Relaxed surfaces of Ga2IrO6 (Pnnm)

Miller indices refer to the conventional cell with roughly a = 4.6 Å, b = 5.2 Å, c = 8.4 Å. A slab's termination, or an adsorbate's site, needn't be the most stable one. Unless it was free, the lattice is the bulk crystal's, which may come from another functional.

A (101) slab with N added as an adsorbate (Ga16Ir8NO48, net moment 2.6 μB), relaxed in RPBE with the first 36 atoms held:
73
Lattice="10.5137 0 0 5.2559 9.6651 0 0 0 21.6291" pbc="T T F"
O 6.208 1.856 5.977
O 11.465 1.856 5.977
O 6.935 6.689 5.977
O 12.192 6.689 5.977
O 3.541 2.798 6.588
O 8.798 2.798 6.588
O 4.345 7.631 6.588
O 9.602 7.631 6.588
Ga 2.62 1.123 7.109
Ga 7.877 1.123 7.109
Ga 5.267 5.956 7.107
Ga 10.524 5.956 7.107
O 6.129 4.277 7.238
O 11.386 4.277 7.238
O 7.013 9.109 7.239
O 12.27 9.109 7.239
Ir 5.281 2.48 7.397
Ir 10.537 2.48 7.397
Ir 7.863 7.312 7.398
Ir 13.12 7.312 7.398
O 4.44 0.725 7.721
O 9.697 0.725 7.721
O 3.446 5.558 7.72
O 8.703 5.558 7.72
Ga 2.596 3.937 8.386
Ga 7.853 3.937 8.386
Ga 5.29 8.769 8.386
Ga 10.547 8.769 8.386
O 1.714 2.17 8.468
O 6.971 2.17 8.468
O 6.172 7.001 8.468
O 11.429 7.001 8.468
O 4.394 3.192 9.019
O 9.651 3.192 9.019
O 8.749 8.025 9.019
O 14.006 8.025 9.019
O 12.267 4.487 10.133
O 6.104 8.999 10.141
O 11.413 9.272 10.124
O 7.031 4.408 10.179
O 4.436 5.465 10.584
O 3.594 0.604 10.662
O 8.852 0.65 10.697
Ga 5.277 3.635 10.663
Ga 10.513 3.615 10.704
Ga 5.44 7.054 10.663
O 9.687 5.405 10.846
Ga 8.07 8.487 10.803
Ga 13.167 8.539 10.799
O 7.184 6.847 11.341
O 11.377 2.072 11.442
O 6.126 2.074 11.455
O 12.425 6.908 11.581
Ir 13.273 5.122 11.684
Ir 5.276 0.308 11.761
Ir 10.491 0.292 11.796
O 3.602 3.336 11.817
Ir 8.005 5.092 11.819
O 14.89 8.13 11.839
O 9.732 8.162 11.933
Ga 2.678 1.668 11.99
O 8.804 3.332 11.951
Ga 7.928 1.646 12.079
Ga 10.599 6.454 12.251
O 6.996 9.622 12.497
O 12.264 9.641 12.571
O 5.974 4.742 12.683
O 11.714 4.83 12.751
O 9.558 0.934 13.223
O 4.315 0.959 13.158
O 8.892 5.833 13.254
O 4.088 5.599 13.401
N 5.336 5.467 13.563

A (101) slab with Cl added as an adsorbate (ClGa16Ir8O48, net moment 1.3 μB), relaxed in RPBE with the first 36 atoms held:
73
Lattice="10.5137 0 0 5.2559 9.6651 0 0 0 21.6291" pbc="T T F"
O 6.208 1.856 5.977
O 11.465 1.856 5.977
O 6.935 6.689 5.977
O 12.192 6.689 5.977
O 3.541 2.798 6.588
O 8.798 2.798 6.588
O 4.345 7.631 6.588
O 9.602 7.631 6.588
Ga 2.62 1.123 7.109
Ga 7.877 1.123 7.109
Ga 5.267 5.956 7.107
Ga 10.524 5.956 7.107
O 6.129 4.277 7.238
O 11.386 4.277 7.238
O 7.013 9.109 7.239
O 12.27 9.109 7.239
Ir 5.281 2.48 7.397
Ir 10.537 2.48 7.397
Ir 7.863 7.312 7.398
Ir 13.12 7.312 7.398
O 4.44 0.725 7.721
O 9.697 0.725 7.721
O 3.446 5.558 7.72
O 8.703 5.558 7.72
Ga 2.596 3.937 8.386
Ga 7.853 3.937 8.386
Ga 5.29 8.769 8.386
Ga 10.547 8.769 8.386
O 1.714 2.17 8.468
O 6.971 2.17 8.468
O 6.172 7.001 8.468
O 11.429 7.001 8.468
O 4.394 3.192 9.019
O 9.651 3.192 9.019
O 8.749 8.025 9.019
O 14.006 8.025 9.019
O 6.97 4.448 10.064
O 12.322 4.473 10.116
O 11.374 9.224 10.128
O 6.123 9.289 10.076
O 3.559 0.605 10.639
O 8.763 0.623 10.643
O 9.536 5.486 10.579
Ga 10.493 3.721 10.739
Ga 7.898 8.516 10.748
Ga 13.17 8.492 10.742
Ga 5.2 3.715 10.799
O 4.285 5.529 10.973
O 6.056 2.049 11.398
O 11.312 2.055 11.355
O 7.041 6.884 11.386
O 12.331 6.881 11.541
Ir 5.226 0.306 11.742
Ir 10.457 0.305 11.691
Ir 7.88 5.124 11.677
O 8.728 3.346 11.819
Ir 13.117 5.103 11.848
O 14.891 8.202 11.818
O 3.479 3.297 11.861
O 9.616 8.171 11.896
Ga 2.6 1.642 11.957
Ga 7.879 1.667 12.013
Ga 10.449 6.492 11.958
O 11.262 4.741 12.406
Ga 5.385 6.624 12.385
O 6.156 4.73 12.473
O 6.955 9.636 12.489
O 12.214 9.661 12.551
O 4.283 0.909 13.147
O 9.564 0.966 13.115
O 8.795 5.736 13.106
O 3.121 5.332 13.494
Cl 5.405 7.014 14.55
